Relaxed structures: amorphous As5Se75Te20

A learned potential made each cell by melting and quenching, and DFT then relaxed it at 0 K.

A cell of the glass, with its volume free (As4Se74Te20), relaxed in r2SCAN+rVV10:
98
Lattice="14.6096 0 0 0 14.6096 0 0 0 14.6096" pbc="T T T"
Se 5.502 8.937 0.033
Te 6.354 1.062 0.131
Te 13.388 6.112 0.156
Se 12.599 13.681 0.421
Se 11.807 2.795 0.499
Se 9.937 1.598 0.885
Se 9.229 10.079 0.913
Se 1.619 13.536 1.035
Te 2.481 9.94 1.056
Se 4.048 3.467 1.504
Te 12.757 10.422 1.503
Se 10.631 13.985 1.595
Se 12.016 7.967 1.974
Te 1.109 1.094 2.297
Se 7.251 4.27 2.615
Se 0.452 10.678 2.645
Se 12.441 3.827 2.696
Se 3.592 5.361 2.833
Se 3.486 1.699 2.99
As 1.182 5.173 2.974
Te 4.416 10.742 2.995
Te 6.196 8.3 3.139
Se 8.28 9.702 3.08
Se 0.977 7.487 3.437
Se 9.054 5.274 3.714
Se 7.84 14.329 3.818
Se 10.58 3.457 3.987
Se 13.614 13.932 4.188
Se 6.178 3.066 4.426
Te 13.09 7.498 4.433
Se 2.641 11.126 4.699
Te 12.207 10.582 4.751
Se 11.585 13.047 5.002
Se 7.854 1.696 5.195
Se 1.279 4.153 5.207
Se 8.215 12.751 5.45
Se 3.9 7.26 5.476
Te 3.441 13.806 5.546
Se 6.141 11.495 5.846
Se 6.001 6.283 5.88
Se 10.42 7.96 5.853
Se 14.521 0.35 6.081
Se 12.751 1.925 6.2
Se 7.662 9.694 6.298
Te 13.748 4.958 6.421
Se 4.141 1.525 6.712
Se 4.182 9.135 6.999
Se 9.57 6.22 7.217
Se 14.197 7.301 7.183
Se 5.487 4.635 7.542
Te 12.12 9.906 7.59
Se 5.906 0.405 7.725
As 6.303 8.461 7.928
Se 2.759 13.053 7.884
Se 9.936 0.501 8.142
Se 9.99 11.383 8.14
Se 13.978 11.727 8.088
Se 11.808 1.903 8.347
Se 0.245 3.534 8.403
Se 2.4 6.604 8.727
Se 4.728 13.59 9.228
Se 10.217 7.049 9.339
As 0.866 10.199 9.26
Se 5.986 10.382 9.422
As 10.784 13.256 9.445
Te 4.71 5.894 9.61
Se 0.845 5.262 9.867
Se 12.022 5.748 9.922
Se 8.933 3.655 10.077
Te 1.273 1.105 10.165
Se 13.89 8.824 10.338
Se 4.175 9.488 10.754
Se 1.338 12.045 10.776
Te 3.918 1.258 10.887
Se 8.828 12.948 10.858
Se 10.943 3.894 11.126
Se 7.472 5.122 11.329
Te 10.191 9.698 11.81
Se 3.408 11.405 11.854
Te 1.368 7.668 12.05
Se 12.452 10.914 11.99
Se 3.32 3.551 12.161
Se 9.288 0.054 12.427
Se 7.344 1.442 12.414
Se 0.283 0.967 12.483
Te 6.585 10.368 12.713
Se 12.164 13.204 12.733
Se 13.974 4.576 12.761
Se 10.803 7.564 13.152
Te 1.332 3.134 13.641
Te 8.255 4.671 13.694
Se 4.938 6.778 13.771
Se 14.354 8.389 13.846
Se 2.892 14.241 13.769
Se 2.662 6.587 14.159
Se 8.804 7.052 14.364
Se 7.82 11.672 14.528
Se 5.051 13.535 14.501

A cell of the glass, with its volume free (As6Se76Te20), relaxed in r2SCAN+rVV10:
102
Lattice="14.887 0 0 0 14.887 0 0 0 14.887" pbc="T T T"
Se 13.879 7.232 0.094
Se 4.815 8.934 0.633
Se 9.906 7.368 1.025
Se 0.461 8.779 1.037
Se 11.331 1.702 1.21
Te 7.204 4.229 1.432
Se 3.932 10.98 1.382
Se 2.73 14.024 1.656
Se 1.778 4.843 1.8
Se 11.687 9.898 1.842
Te 10.019 14.514 1.757
Se 7.553 0.248 1.859
Se 3.535 1.291 2.003
Se 7.777 7.678 2.014
Se 7.785 9.999 2.444
Se 0.527 13.724 2.352
Te 11.118 4.378 2.684
Te 3.752 6.052 2.93
Se 5.26 3.97 3.082
Se 13.092 11.334 3.072
Se 0.986 7.865 3.216
Se 0.312 3.815 3.389
Se 3.601 10.518 3.66
Se 7.444 1.576 3.796
Se 11.39 6.732 3.824
Se 1.317 10.044 4.029
Se 12.805 0.154 4.056
Se 0.901 13.203 4.641
Se 8.133 10.254 4.728
Te 11.302 12.292 4.657
Te 1.663 2.175 4.779
Se 12.308 3.552 4.837
Se 5.378 13.443 5.074
Se 10.435 9.904 5.221
Se 11.377 1.498 5.39
Se 5.515 7.682 5.475
Te 9.527 6.567 5.567
Te 7.53 14.656 5.618
As 14.265 14.605 5.937
Se 6.609 4.554 5.998
Te 3.435 6.626 6.131
Se 4.46 4.02 6.518
Se 14.883 7.068 6.813
Te 4.365 0.121 6.915
Se 1.052 3.492 6.989
Se 12.814 12.979 7.153
Se 12.923 8.273 7.295
Te 11.466 5.867 7.422
Se 2.868 11.569 7.43
Se 5.902 10.206 7.51
Se 0.721 10.615 7.568
Se 2.167 13.864 7.704
Se 9.066 11.461 7.759
Se 10.381 3.309 8.021
Se 7.352 5.668 7.971
Se 0.994 1.854 8.606
Se 3.355 7.48 8.597
Se 8.127 9.57 8.74
Se 7.755 13.202 8.687
Se 5.637 12.124 8.77
As 0.982 7.481 9.005
Se 13.914 13.576 9.318
Se 3.28 1.673 9.442
Te 8.288 3.731 9.363
Se 10.389 14.816 9.58
Se 4.001 3.87 9.711
Se 10.247 6.691 9.773
Se 10.527 8.959 9.785
Te 14.85 11.252 9.913
Se 0.823 5.243 10.011
As 13.297 5.451 10.066
Te 11.226 12.75 10.843
Se 6.822 0.665 10.85
Se 3.213 10.735 10.931
As 9.156 1.203 11.258
Se 12.624 3.551 11.39
Se 13.235 7.353 11.535
Se 5.3 9.84 11.562
Se 9.014 11.694 11.633
Se 3.602 4.396 12.014
Se 4.649 7.641 11.997
Se 0.724 0.99 12.195
Te 9.041 5.527 12.514
Se 6.141 14.021 12.534
Se 2.792 12.323 12.634
Se 5.867 4.59 12.678
Se 0.106 6.552 12.951
Se 14.026 12.375 12.962
Se 12.605 10.492 13.098
Se 2.877 0.641 13.15
Se 9.535 0.136 13.361
As 8.16 13.073 13.412
As 12.389 4.613 13.524
Te 9.688 8.043 13.467
Te 13.853 0.89 14.038
Te 3.012 7.979 13.957
Se 10.203 3.727 14.082
Se 1.121 11.606 14.08
Te 6.617 2.639 14.183
Te 2.73 2.614 14.799
Se 11.069 11.063 14.791
Se 13.917 3.298 14.859

A cell of the glass, with its volume free (As4Se74Te20), relaxed in r2SCAN+rVV10:
98
Lattice="14.6304 0 0 0 14.6304 0 0 0 14.6304" pbc="T T T"
Te 12.482 5.849 0.076
Te 2.67 1.249 0.352
Se 1.84 13.484 0.65
Se 7.945 10.35 0.816
Se 4.462 4.087 0.862
Se 10.247 3.348 1.11
Se 13.065 11.1 1.146
Se 3.99 9.691 1.197
Se 11.962 14.52 1.19
Se 1.651 10.161 1.346
Te 5.697 0.685 1.404
Te 4.996 12.705 1.77
Se 0.998 6.976 1.926
Se 11.232 7.864 2.047
Te 0.918 4.395 2.057
Se 8.944 1.817 2.379
Se 4.687 7.887 2.519
Se 7.306 11.827 2.518
As 12.381 12.751 2.81
Se 3.309 4.234 2.934
Te 9.367 6.156 2.96
Te 7.255 3.447 3.423
Se 14.563 13.377 3.575
Se 11.813 3.814 3.949
Se 12.25 8.839 3.932
Se 12.499 1.623 4.135
Se 1.175 7.563 4.158
Se 5.977 8.974 4.186
Te 0.473 1.652 4.604
Se 13.584 7.135 4.873
Se 0.65 4.139 5.087
Se 8.902 7.301 5.125
Se 2.547 11.686 5.441
Te 0.018 11.524 5.656
Se 7.292 14.23 5.693
Se 11.095 11.369 5.795
Se 6.35 12.124 5.775
Se 7.401 2.831 5.975
Se 10.458 4.032 5.968
Se 5.969 5.801 5.992
Se 5.602 1.309 6.094
Se 10.745 13.675 6.081
Se 3.967 4.621 6.235
Se 5.172 8.081 6.173
Se 2.934 13.858 6.341
Se 10.583 6.245 6.593
Te 12.771 0.222 7.325
Se 0.521 4.137 7.535
Te 0.562 6.849 7.629
Se 8.3 9.567 7.575
Se 14.581 9.736 7.919
Se 10.478 10.37 7.871
Se 6.664 11.224 7.962
Se 4.169 4.234 8.576
Te 3.935 13.338 8.632
As 2.153 10.1 8.709
Se 2.479 2.511 8.888
Se 12.18 4.727 9.03
Se 12.474 13.048 9.131
Se 8.404 5.941 9.239
Se 4.873 7.358 9.206
Te 7.379 2.768 9.305
Se 14.404 1.398 9.503
Se 9.244 13.964 9.524
Se 1.819 12.319 9.589
Se 7.104 0.253 9.92
Se 9.864 2.606 9.919
Te 2.408 6.554 9.878
Se 5.441 9.173 10.447
As 10.264 4.912 10.509
Te 13.59 6.26 10.536
Se 3.775 1.322 10.589
Se 1.804 8.851 10.815
As 13.825 14.16 10.768
Se 7.176 5.85 11.285
Se 10.582 9.871 11.296
Se 10.148 13.736 11.689
Se 12.659 10.732 11.793
Se 7.23 11.578 11.918
Se 5.242 12.808 12.046
Se 11.911 0.623 12.065
Se 3.822 3.221 12.056
Te 1.231 3.612 12.093
Te 7.277 8.203 12.169
Se 12.98 4.54 12.467
Se 10.503 7.977 12.724
Se 3.586 11.195 12.8
Se 1.895 12.74 13.007
Se 7.331 2.975 13.403
Se 1.622 5.95 13.38
Se 6.527 0.791 13.533
Se 9.663 2.719 13.535
Te 13.062 8.407 13.527
Se 0.369 1.928 13.811
Se 8.591 11.908 13.83
Se 1.149 9.183 13.883
Te 12.761 12.893 13.924
Te 4.081 6.139 14.036

A cell of the glass, with its volume free (As6Se76Te20), relaxed in r2SCAN+rVV10:
102
Lattice="14.7624 0 0 0 14.7624 0 0 0 14.7624" pbc="T T T"
Se 14.498 1.739 0.308
Se 14.369 5.706 0.668
Te 4.822 3.007 1.141
Se 6.748 11.706 1.087
Se 4.582 14.182 1.64
Se 10.872 6.553 1.693
Te 14.421 11.148 1.691
Se 7.451 9.568 1.789
Se 0.623 13.378 2.176
As 4.706 11.862 2.303
Se 4.927 6.923 2.401
Te 3.204 4.964 2.463
As 10.917 10.25 2.501
Te 1.402 2.163 2.705
Te 8.484 6.39 2.783
Se 6.469 2.398 3.047
Se 9.725 14.269 2.993
Se 11.942 8.073 3.094
Se 12.822 2.472 3.156
Se 11.93 13.559 3.174
Te 10.393 3.268 3.392
As 2.25 8.942 3.353
Se 8.791 10.236 3.614
As 5.022 0.582 3.771
Se 0.069 9.843 3.833
As 14.095 4.296 4.069
Se 11.802 11.508 4.374
Se 6.8 13.952 4.504
Se 1.835 6.908 4.633
Se 5.433 12.042 4.624
Se 9.57 1.192 4.659
Se 5.576 6.977 4.691
Se 9.123 7.126 5.118
Te 1.923 13.299 5.056
Se 3.321 9.866 5.327
Te 2.394 2.214 5.441
Se 12.224 5.089 5.518
Se 4.27 4.009 5.739
Se 14.46 14.031 5.956
As 3.665 7.6 6.115
Se 0.281 3.46 6.161
Se 8.015 5.48 6.425
Se 5.85 2.535 6.71
Te 12.601 8.757 6.778
Se 9.261 12.91 6.775
Se 13.613 6.433 6.942
Se 3.445 13.953 7.128
Se 7.832 9.357 7.415
Se 9.888 2.521 7.46
Se 12.226 2.299 7.569
Se 13.594 12.496 7.596
Se 0.085 10.383 7.694
Te 7.472 14.433 7.87
Se 4.263 11.927 7.963
Se 9.47 4.766 8.106
Se 9.47 10.996 8.088
Se 1.429 8.006 8.268
Te 4.824 1.809 8.928
Se 11.451 8.734 9.122
Se 6.609 8.834 9.31
Te 2.064 11.554 9.29
Te 12.675 0.589 9.411
Te 0.636 2.809 9.69
Se 8.818 0.652 9.804
Se 2.531 4.514 10.014
Se 2.501 9.117 10.024
Se 5.686 5.693 10.224
Se 1.858 0.6 10.322
Te 8.065 6.685 10.317
Se 12.955 7.586 10.483
Se 12.276 5.349 10.642
Te 5.998 3.257 11.046
Se 14.292 10.585 11.01
Se 12.53 12.154 10.956
Se 4.927 11.78 11.379
Se 1.9 6.197 11.525
Se 10.521 11.073 11.539
Se 12.584 2.012 11.574
Se 8.192 14.049 11.611
Se 8.956 4.356 11.778
Se 0.748 14.244 11.968
Se 7.025 11.275 12.25
Se 10.902 5.482 12.568
Se 8.347 7.862 12.664
Se 6.497 0.41 12.774
Se 10.727 1.542 12.926
Se 6.367 9.03 12.935
Se 3.213 2.176 13.027
Se 3.55 12.005 13.31
Se 14.698 10.84 13.375
Te 14.45 3.801 13.642
Se 2.788 5.772 13.728
Se 13.498 7.235 13.942
Se 10.59 11.053 13.894
Se 4.944 6.546 13.993
Te 6.853 4.168 14.127
Te 2.015 0.443 14.174
Te 1.117 8.731 14.204
Se 3.622 9.921 14.305
Se 7.681 1.644 14.429
Se 11.515 14.678 14.491
Se 9.761 13.119 14.643

A cell of the glass, with its volume free (As4Se74Te20), relaxed in r2SCAN+rVV10:
98
Lattice="14.6372 0 0 0 14.6372 0 0 0 14.6372" pbc="T T T"
Te 8.438 0.13 0.026
Te 5.14 1.745 0.085
Se 13.467 10.523 0.112
Se 8.299 4.591 0.165
Se 13.141 13.993 0.426
Se 12.931 4.994 0.567
Se 10.186 11.45 0.844
Se 3.946 14.098 0.762
Se 13.948 7.083 1.099
Te 1.178 10.933 1.303
As 12.513 1.389 1.538
Se 1.916 0.164 1.633
Se 4.011 10.861 1.644
Se 2.128 3.396 1.694
Se 2.747 5.703 1.886
Se 8.974 7.774 1.949
As 11.923 10.131 1.916
Se 6.894 8.824 2.055
As 8.226 5.46 2.396
Se 10.461 0.809 2.687
Se 0.79 6.56 2.863
Se 10.515 4.848 2.97
Se 12.113 12.115 3.335
Se 4.719 2.498 3.678
Se 3.812 8.437 3.806
Te 9.028 11.257 3.967
Se 7.056 2.61 4.144
Te 10.533 2.726 4.395
Te 6.624 9.91 4.512
Se 3.831 0.569 4.567
Se 4.03 6.252 4.935
Se 0.566 13.2 4.992
Se 11.099 8.162 5.119
Te 1.878 9.379 5.108
Se 14.181 0.67 5.209
Te 13.411 5.058 5.227
Se 13.415 7.639 5.217
Se 7.47 7.468 5.384
Te 13.325 11.564 5.509
Se 5.688 12.789 5.947
Se 7.183 4.057 6.022
Se 9.493 12.233 6.29
Se 9.007 14.532 6.273
Se 11.378 4.868 6.796
Se 2.806 11.132 6.772
As 6.663 0.25 6.885
Se 3.192 1.012 6.928
Se 10.852 9.463 7.022
Te 3.701 3.514 7.093
Se 4.229 6.832 7.131
Se 14.274 1.099 7.515
Se 6.662 7.372 7.496
Te 6.58 10.981 7.475
Se 8.207 2.647 7.6
Se 1.492 4.439 7.984
Se 12.029 1.335 8.232
Se 4.182 10.253 8.409
Se 0.439 8.97 8.519
Se 13.365 7.239 8.586
Se 12.068 3.681 8.716
Se 12.154 12.823 8.657
Te 9.834 8.08 9.106
Se 6.711 14.182 9.185
Se 10.321 12.078 9.723
Se 2.66 13.267 9.697
Se 5.956 1.735 9.795
Te 8.771 4.606 9.809
Se 2.33 0.961 9.991
Se 6.273 5.222 10.124
Se 1.963 4.272 10.283
Se 11.164 9.735 10.497
Se 13.669 6.233 10.648
Te 2.861 6.691 10.623
Se 0.773 9.329 10.779
Te 9.966 0.834 11.047
Te 7.187 10.667 11.166
Se 4.227 1.308 11.347
Se 14.581 11.481 11.437
Se 8.948 6.644 11.557
Se 2.05 12.417 11.768
Se 10.31 13.124 12.003
Se 5.601 4.283 12.189
Se 12.517 7.621 12.224
Te 12.491 2.473 12.272
Se 5.856 12.641 12.405
Se 7.841 1.26 12.52
Se 10.733 6.316 13.065
Se 3.065 6.599 13.109
Se 8.121 9.485 13.143
Te 14.5 4.323 13.269
Se 10.34 10.358 13.355
Te 6.118 5.868 14.099
Te 1.768 8.893 14.075
Se 2.916 2.915 14.174
Se 0.431 0.468 14.362
Se 11.19 2.545 14.431
Se 4.244 9.433 14.493
Se 6.759 12.64 14.48

A cell of the glass, with its volume free (As6Se76Te20), relaxed in r2SCAN+rVV10:
102
Lattice="14.8061 0 0 0 14.8061 0 0 0 14.8061" pbc="T T T"
Te 14.78 4.097 0.005
Se 3.836 1.93 0.315
Se 3.202 8.67 0.28
Se 3.654 6.387 0.44
Se 0.379 12.319 0.42
Se 8.676 11.723 0.548
Se 6.091 2.348 0.872
Se 10.955 4.694 1.264
Se 12.586 9.569 1.349
Te 9.713 2.536 1.685
Se 11.591 0.857 1.917
Se 14.769 6.836 1.901
Se 9.141 7.255 2.083
Se 0.557 0.804 2.318
Se 2.031 9.332 2.329
Se 14.66 13.305 2.445
Se 2.991 11.46 2.491
Se 8.282 12.834 2.597
Se 5.981 13.332 2.625
Se 1.692 3.41 2.744
Se 8.365 9.279 2.958
Te 12.774 7.906 3.25
As 12.906 2.395 3.331
Te 11.659 11.973 3.333
Se 5.651 7.032 3.358
As 5.122 4.649 3.576
As 5.159 11.199 3.556
Te 1.567 5.887 3.696
Te 7.025 1.547 4.163
Se 7.299 4.126 4.414
Te 10.288 9.858 4.539
Se 14.098 0.816 4.651
Se 2.705 2.619 4.798
Te 3.936 8.251 4.797
Se 10.541 13.714 5.018
Se 11.244 2.988 5.051
Te 13.941 10.23 5.092
Se 3.664 4.667 5.533
Se 4.721 12.424 5.593
Se 13.164 5.807 6.062
Se 0.037 4.12 6.226
Se 14.742 12.692 6.25
Se 8.012 0.799 6.339
Se 5.823 7.731 6.597
Se 0.628 8.723 6.574
Te 12.305 1.226 6.715
Se 9.665 5.511 6.699
Se 8.37 11.235 6.732
Se 3.418 10.859 6.797
Se 10.423 12.529 7.031
Se 4.81 2.159 7.402
Se 13.772 7.44 7.643
Se 6.123 0.289 7.744
Se 8.995 7.484 7.774
Se 2.598 14.247 7.789
As 1.664 12.082 7.924
Se 13.319 13.573 7.903
Se 14.096 2.732 7.954
Te 6.325 4.147 8.344
Se 11.242 4.964 8.361
Se 7.035 11.805 8.602
Se 5.149 8.298 8.758
Se 11.724 9.885 9.006
As 3.827 6.362 9.489
Se 8.823 0.655 9.705
Te 7.931 6.473 9.864
Se 2.154 8.103 9.903
As 8.337 10.306 9.962
Se 9.76 4.565 10.167
Se 10.459 11.488 10.189
Se 2.31 2.412 10.394
Te 2.933 14.725 10.377
Se 11.014 0.181 10.479
Se 11.462 8.107 10.556
Se 0.234 6.974 10.68
Te 5.468 3.244 10.833
Se 14.679 12.23 10.762
Se 11.798 2.28 11.128
Se 7.571 14.085 11.195
Se 0.115 2.342 11.345
Se 4.856 6.149 11.687
Te 3.714 11.69 11.799
Se 1.253 10.949 12.124
Se 7.399 11.013 12.078
Se 4.597 8.565 12.187
Se 13.876 13.904 12.257
Se 7.603 3.258 12.381
Te 12.624 9.203 12.527
Se 14.677 7.549 12.924
Te 4.417 0.621 12.993
Se 6.705 9.031 13.147
Se 8.959 6.557 13.166
Se 8.161 0.035 13.34
Se 10.793 2.553 13.273
Te 11.084 5.178 13.457
Te 2.137 5.297 13.496
Se 0.36 1.82 13.656
Se 4.474 12.967 13.823
Se 13.145 12.604 14.042
Se 9.799 13.364 14.106
Se 6.846 4.202 14.404
Te 10.536 8.145 14.766
